Relaxed structures from a DFT study of an O vacancy near the interface of amorphous HfO2 on amorphous InGa3Zn2O8

They can include metastable forms and reference structures, such as a clean host or a free molecule. Learned potentials proposed many of the starting structures, and made any amorphous part.

A periodic cell (Ga60Hf80In20O319Zn40, charge +1, net moment 1 μB), relaxed in HSE06:
519
Lattice="11 11 0 -11 11 0 0 0 25.96" pbc="T T T"
Ga 0.868 4.831 0.18
Ga 0.87 15.813 0.201
O 0.637 1.314 0.376
O 0.644 12.311 0.384
Ga -9.181 9.316 0.56
Ga 1.812 9.332 0.551
O -6.704 10.975 0.645
O 4.279 10.97 0.646
O 4.507 5.723 0.691
O 4.519 16.725 0.718
O 0.588 7.983 0.755
O 0.601 18.964 0.779
O -0.727 5.821 0.923
O -7.525 8.447 0.9
O 3.461 8.446 0.887
O -0.729 16.802 0.947
Zn -6.244 12.88 0.993
Zn 4.75 12.87 1.011
In -1.27 2.435 1.102
In -1.266 13.422 1.102
O -3.289 9.941 1.29
O 7.688 9.941 1.311
O 1.829 5.481 1.665
O -3.812 5.856 1.712
Zn -3.717 11.832 1.698
Zn 7.278 11.835 1.722
O 1.837 16.474 1.679
O -3.821 16.849 1.702
Zn 7.075 7.949 1.79
Zn -3.911 7.958 1.791
In -1.229 9.809 1.845
In 9.762 9.812 1.845
O -9.994 10.327 1.922
O 1 10.326 1.926
Ga -6.499 9.768 2.089
Ga 4.491 9.765 2.09
Ga -9.613 12.272 2.131
Ga 1.389 12.271 2.14
O -4.783 13.605 2.127
O 6.214 13.607 2.142
Zn -5.285 15.563 2.105
Zn 5.716 15.567 2.103
Ga 0.498 6.749 2.245
O -7.862 13.012 2.17
O 3.14 13.006 2.191
O -1.946 7.779 2.342
Ga 0.514 17.742 2.267
O -1.953 18.777 2.322
O 0.568 3.007 2.383
In 3.452 6.759 2.436
O 0.575 14.009 2.384
O -1.676 11.849 2.469
O 9.324 11.855 2.467
O -2.123 14.705 2.539
Ga -2.107 16.586 2.532
In 3.465 17.759 2.451
O -2.123 3.711 2.55
Ga -2.111 5.593 2.553
Zn 2.621 3.827 2.698
Zn 2.632 14.824 2.71
O 5.205 8.066 2.848
O -5.779 8.072 2.853
O -5.235 11.041 2.972
O 5.751 11.041 2.988
O 1.697 7.838 3.121
O 1.712 18.841 3.136
O 4.219 4.92 3.357
O -7.679 10.165 3.445
O 3.311 10.155 3.449
O 4.229 15.915 3.369
O -0.412 5.768 3.533
O -0.413 16.769 3.545
Zn -3.451 13.835 3.631
Zn 7.54 13.852 3.643
Ga 1.482 9.639 3.725
Ga -9.508 9.65 3.715
Zn -6.972 11.999 3.703
Zn 4.024 11.988 3.721
Ga 0.159 4.049 3.884
Ga 0.166 15.05 3.886
O -0.722 9.643 3.987
O -0.73 20.644 3.982
O -9.846 11.746 4.052
O 1.155 11.74 4.062
O -2.817 6.051 4.307
O -2.83 17.053 4.278
In -1.963 7.96 4.502
Ga -4.268 10.658 4.468
Ga 6.729 10.654 4.479
In -0.931 11.787 4.509
In 10.069 11.796 4.5
In -1.973 18.958 4.479
O 1.892 4.256 4.555
O 1.898 15.262 4.561
Ga -5.566 7.889 4.708
Ga 5.42 7.883 4.703
O -3.914 8.894 4.671
O 7.074 8.886 4.662
O 3.446 6.904 4.878
O -3 11.988 4.929
O 8.003 11.983 4.934
O 3.464 17.909 4.876
O -0.763 2.961 5.041
O -0.768 13.955 5.025
O -4.424 14.579 5.071
O 6.587 14.581 5.1
Ga 3.443 5.063 5.152
Ga 3.453 16.065 5.157
O 3.677 12.944 5.292
O -7.335 12.966 5.265
Ga -3.806 16.201 5.535
Ga -3.796 5.203 5.571
O 1.588 9.298 5.577
O 1.592 20.316 5.566
O 5.879 6.448 5.711
O -5.108 6.459 5.722
O 5.871 11.24 5.993
O -5.152 11.254 5.964
In -9.128 12.286 6.004
In 1.882 12.254 6.017
Ga 2.741 8.031 6.126
Ga 2.741 19.044 6.107
Zn -5.954 13.915 6.156
Zn 5.052 13.912 6.179
O -6.452 8.72 6.325
O 4.551 8.703 6.326
O -1.302 18.919 6.439
O -0.222 0.352 6.541
O -1.297 7.912 6.465
O -0.213 11.332 6.556
Zn -0.019 20.347 6.644
Zn -0.002 9.326 6.692
Ga -0.584 3.407 6.812
O 4.052 4.541 6.831
Ga -3.582 12.133 6.758
Ga 7.453 12.128 6.768
Ga -0.586 14.409 6.791
O 4.066 15.549 6.831
Ga -6.302 10.412 7.096
Ga 4.716 10.386 7.105
O 1.025 2.659 7.329
O -3.088 5.201 7.302
O -0.495 5.156 7.296
O 1.02 13.653 7.303
O -3.092 16.203 7.26
O -0.498 16.161 7.259
Zn 5.638 7.246 7.409
Zn -5.385 7.259 7.411
O -8.012 11.047 7.378
O 3.004 11.012 7.39
O -1.935 2.335 7.597
Ga -1.905 6.623 7.627
O -4.715 13.344 7.576
O -1.941 13.342 7.572
O 6.312 13.332 7.588
Ga -1.91 17.625 7.593
O 2.015 7.453 7.713
O 2.001 18.466 7.684
O -2.725 10.793 7.777
O 8.289 10.777 7.806
O -3.643 7.676 8.241
O 7.377 7.659 8.238
Ga 9.911 11.64 8.215
Ga -1.108 11.66 8.193
Zn 0.895 16.915 8.224
Zn 0.893 5.921 8.259
O -5.268 10.45 8.6
O 5.746 10.38 8.616
O 0.345 20.884 8.647
In -3.333 3.623 8.722
O 0.382 9.834 8.675
In -3.344 14.634 8.67
Ga 4.2 4.695 8.754
Ga -3.606 9.458 8.827
Ga 4.199 15.704 8.761
O -6.493 6.686 8.893
O 4.517 6.683 8.89
Ga 7.428 9.425 8.854
Ga -8.847 10.397 8.889
Ga 2.174 10.372 8.909
Zn 1.747 2.699 9.037
Zn 1.733 13.687 9.01
O 3.736 13.915 9.127
O -0.842 6.914 9.227
Zn 5.493 12.515 9.166
Zn -5.564 12.563 9.2
O -7.26 13.92 9.188
O -0.839 17.922 9.184
Ga 2.815 7.419 9.448
Ga 2.8 18.434 9.416
O -7.594 9.218 9.547
O 2.336 5.504 9.596
O 3.415 9.198 9.604
O -5.013 15.663 9.573
O 5.988 15.663 9.573
O 2.31 16.526 9.573
Ga -0.32 8.71 10.006
O -9.082 11.821 9.99
O 1.946 11.814 9.987
O -1.094 12.027 10.032
Ga -0.318 19.71 9.959
O 8.929 9.341 10.141
O -2.095 9.385 10.101
O 9.876 12.032 10.055
O -3.854 13.097 10.1
O 7.151 13.084 10.144
In -4.676 6.674 10.16
In 6.295 6.666 10.191
O -2.155 15.191 10.436
O -2.201 4.197 10.529
O 6.412 8.848 10.5
O -4.639 8.877 10.465
O 1.294 7.854 10.627
Ga 4.85 9.904 10.649
O 1.281 18.915 10.579
Ga -1.485 5.905 10.717
Ga -6.204 9.917 10.661
O 1.077 14.207 10.738
Ga -1.473 16.9 10.654
O 1.069 3.208 10.776
O -6.219 11.735 10.802
O 4.818 11.722 10.752
Ga -2.701 11.983 10.979
Ga 8.291 11.958 11.037
Zn 0.478 11.494 11.147
In 3.353 13.085 11.131
Zn 0.451 0.501 11.159
O -2.87 6.938 11.187
In -7.729 13.037 11.228
O -2.881 17.876 11.187
Ga 1.795 4.886 11.364
Ga 1.804 15.88 11.358
Ga -3.113 8.889 11.624
Zn -3.73 14.513 11.572
O 3.495 15.117 11.639
O -0.043 5.4 11.721
Ga 7.942 8.811 11.69
Zn 7.169 14.466 11.674
O -0.048 16.397 11.676
O 3.441 4.044 11.763
O -5.818 6.648 11.889
O 5.071 6.657 11.893
O 0.039 9.618 11.866
O 0.075 20.691 11.909
In -0.755 3.202 12.028
In -0.692 14.175 12.026
O 7.712 10.694 12.242
O -3.366 10.768 12.177
O -6.622 9.354 12.352
O 4.511 9.412 12.38
Ga 4.727 5.024 12.523
Ga 1.085 8.053 12.517
O -2.568 13.125 12.487
Ga 4.732 16.061 12.541
Ga 1.086 19.133 12.476
O 8.338 13.099 12.558
O 2.055 6.332 12.837
O 2.064 17.458 12.801
O -0.052 1.354 12.865
O 2.931 12.129 12.911
O 0.123 12.355 12.883
O -8.25 12.037 12.973
O -4.803 15.051 12.994
O 5.985 14.851 13.089
Zn -5.374 8.094 13.153
Zn 5.665 8.081 13.165
O -3.493 8.4 13.321
O 1.291 14.86 13.295
O 1.112 3.704 13.438
O 7.563 8.273 13.386
Zn -0.609 10.528 13.435
O -0.459 18.478 13.392
Zn 3.42 10.336 13.532
Zn 10.38 10.511 13.503
O -0.401 7.427 13.578
Zn -7.612 10.285 13.607
O -1.536 4.413 13.668
O -1.282 15.238 13.795
Hf 0.224 16.608 13.841
Hf 0.204 5.485 13.939
O 2.144 8.648 14.022
Hf -3.558 11.828 14.059
Hf 7.438 11.79 14.099
Hf 1.739 13.151 14.082
O 1.998 19.728 14.091
Hf 1.496 1.936 14.206
O 4.192 16.331 14.321
O 4.272 5.197 14.372
Zn -2.061 7.88 14.414
Zn -2.07 18.531 14.509
Hf 3.169 6.898 14.632
O -2.103 10.675 14.707
Hf 3.124 18.01 14.659
O 8.992 10.755 14.801
O -5.23 12.988 14.763
O -6.111 7.976 14.948
O 5.723 12.834 14.891
O 4.932 7.863 14.963
O 0.362 10.583 15.112
Hf 5.195 14.784 15.148
Hf -5.304 14.98 15.072
O -10.387 11.094 15.179
O 6.23 10.446 15.254
O -4.835 10.584 15.276
O -2.421 13.139 15.306
O 8.481 13.168 15.344
O 1.632 16.762 15.326
O 1.692 5.713 15.359
O 3.137 10.792 15.403
O 3.169 13.919 15.432
Hf -2.296 4.189 15.545
O -7.683 10.542 15.536
O -7.942 13.337 15.531
O -4.084 4.984 15.598
O -3.721 16.039 15.616
O -0.928 16.97 15.618
O 0.675 12.981 15.791
Hf -1.877 15.124 15.771
O -0.725 5.503 15.859
O 0.359 2.559 15.996
O -3 7.862 16.078
Hf 1.631 9.468 16.074
Hf -1.009 11.815 16.094
Hf -6.303 11.857 16.149
Hf -9.438 9.509 16.172
Hf 9.962 12 16.184
O -2.963 18.856 16.178
Hf 4.796 11.562 16.285
Hf 6.21 8.7 16.378
Hf -4.843 8.8 16.391
O 2.685 7.642 16.565
O 2.68 18.712 16.591
O -0.036 8.106 16.652
O -0.002 19.148 16.722
O -0.016 15.049 16.967
Hf 0.674 17.221 17.047
Hf 0.784 6.338 17.059
O -5.617 14.891 17.062
Hf 2.013 2.819 17.227
Hf 1.914 13.987 17.158
O 5.295 14.902 17.153
O -5.52 7.144 17.541
O 4.8 9.74 17.503
O -1.016 10.361 17.526
O 10.055 10.427 17.498
O -2.48 4.255 17.563
O 5.501 7.163 17.615
O -4.953 12.153 17.642
Hf -1.899 8.438 17.724
O 6.089 12.146 17.716
O -2.533 15.244 17.699
Hf -4.241 5.532 17.785
O -6.089 9.708 17.828
O 3.543 12.742 17.798
Hf -4.116 16.569 17.834
Hf -1.87 19.509 17.788
O 1.991 4.677 17.922
O -3.566 9.56 17.935
O -8.828 10.039 17.929
O 2.159 10.038 17.87
O -7.411 12.739 17.931
O -1.386 12.824 17.869
O -1.479 1.837 17.98
O 7.402 9.591 18.004
O 2.169 15.836 17.985
Hf 3.674 8.04 18.392
Hf -7.327 8.066 18.415
O 1.081 1.625 18.543
O -2.799 6.764 18.638
O 1.123 12.78 18.602
O -0.264 5.596 18.733
O -2.743 17.812 18.686
Hf -5.639 13.77 18.831
Hf -1.014 3.605 18.939
O 1.645 7.435 18.924
Hf 5.28 13.751 18.851
Hf -0.892 14.625 18.865
O -0.234 16.736 18.869
O 1.669 18.505 19.003
Hf -4.543 10.88 19.238
Hf -0.894 11.415 19.247
Hf 6.551 10.968 19.349
Hf 10.178 11.379 19.289
Hf 2.678 11.462 19.287
Hf -8.254 11.394 19.385
O -4.88 15.701 19.433
O 6.09 15.678 19.448
O -0.869 8.291 19.507
O 3.779 6.308 19.574
O -0.849 19.433 19.561
O 3.841 17.41 19.651
O -4.014 13.043 19.83
Hf 1.76 5.549 19.9
O 6.953 13.043 19.884
Hf 1.793 16.613 19.901
O 3.421 9.333 20.005
O -6.301 11.874 20.018
O 4.649 11.883 19.971
O -7.671 9.38 20.096
O -2.591 10.739 20.095
O 0.807 10.679 20.1
O -2.206 4.442 20.197
O -10.154 10.731 20.24
O 8.458 10.779 20.168
O -2.117 15.478 20.223
O 0.712 3.835 20.275
O 0.745 14.894 20.306
Hf -1.578 6.437 20.373
O -6.779 14.382 20.414
O 4.167 14.386 20.44
Hf -1.525 17.445 20.435
O -1.087 2.035 20.489
Hf 0.912 8.695 20.494
O -1.099 13.057 20.465
Hf 0.971 19.718 20.556
O -4.814 9.704 20.957
O 6.213 9.75 20.995
O 2.356 12.542 21.128
O -8.599 12.591 21.118
Hf 4.734 5.272 21.154
O 0.396 6.682 21.188
Hf 4.72 16.282 21.177
O -2.91 7.63 21.301
Hf -3.349 14.243 21.302
O 0.415 17.748 21.265
O -2.905 18.646 21.32
Hf 7.581 14.229 21.372
Hf 0.58 13.308 21.541
Hf 0.595 2.26 21.562
O 2.646 5.526 21.707
O 2.661 16.557 21.732
Hf 4.409 9.015 21.844
Hf -2.861 9.575 21.802
O 5.301 7.146 21.942
Hf -6.597 9.003 21.888
O -0.682 9.423 21.887
Hf 8.182 9.574 21.856
O -4.399 4.864 22
O -5.688 7.138 22.001
Hf -6.758 12.975 22.016
Hf 4.183 12.972 22.028
O -4.367 15.87 21.966
O -0.674 20.433 21.966
O 2.287 8.368 22.05
O 2.314 19.381 22.147
O -1.892 5.597 22.382
O -1.87 16.639 22.427
O -6.769 10.928 22.521
O 4.219 10.927 22.51
O -4.753 13.123 22.504
O 6.204 13.119 22.535
Hf -3.753 6.625 22.929
O -6.755 14.948 22.879
O 4.219 14.937 22.906
Hf -3.745 17.625 22.925
O -2.323 2.779 22.987
Hf 1.645 6.709 23.048
O -2.295 13.798 22.962
O 0.463 3.454 23.128
O 0.477 14.464 23.14
Hf 1.644 17.712 23.088
O 0.459 0.906 23.238
O 0.436 11.913 23.222
O -3.747 8.648 23.479
O 7.254 8.649 23.5
O -2.282 10.696 23.463
O 8.728 10.698 23.525
Hf -0.296 10.112 23.721
Hf -0.275 21.113 23.786
Hf -1.369 4.379 23.9
O 0.339 8.153 23.909
Hf -1.358 15.377 23.908
O -6.697 8.896 24.016
O 4.282 8.884 23.984
O -7.83 12.682 24.017
O 3.161 12.669 24.011
O 0.343 19.153 23.968
O 5.806 5.945 24.439
O 3.12 6.34 24.354
Hf -3.897 13.179 24.414
Hf 7.086 13.172 24.448
O 3.132 17.337 24.392
O 0.325 5.755 24.483
O -5.18 5.937 24.463
Hf 3.924 10.818 24.55
O 0.325 16.752 24.518
Hf -7.072 10.832 24.559
Hf 1.272 2.172 24.676
O -2.454 6.448 24.66
O -4.91 11.269 24.664
O 6.081 11.259 24.676
Hf 1.264 13.157 24.672
O -2.471 17.468 24.687
Hf 4.151 4.463 24.772
Hf 4.143 15.462 24.791
O 1.915 10.248 24.935
O -9.081 10.245 24.951
O -2.974 3.888 25.098
Hf -3.477 9.929 25.133
O -2.977 14.892 25.083
Hf 7.516 9.927 25.157
O 2.334 3.814 25.45
Hf -0.783 7.332 25.37
Hf -6.338 7.429 25.366
Hf 4.646 7.432 25.35
O -5.589 13.976 25.383
O 5.403 13.971 25.408
Hf -0.793 18.321 25.41
O -0.325 3.474 25.53
O -1.367 9.368 25.482
O -0.326 14.463 25.535
O 2.334 14.795 25.467
O -1.366 20.367 25.537
Zn -3.774 5.472 25.815
Zn -3.794 16.469 25.804
O -4.666 8.344 25.941
O 6.305 8.348 25.948
O -2.781 12.246 25.867
O 8.204 12.25 25.893
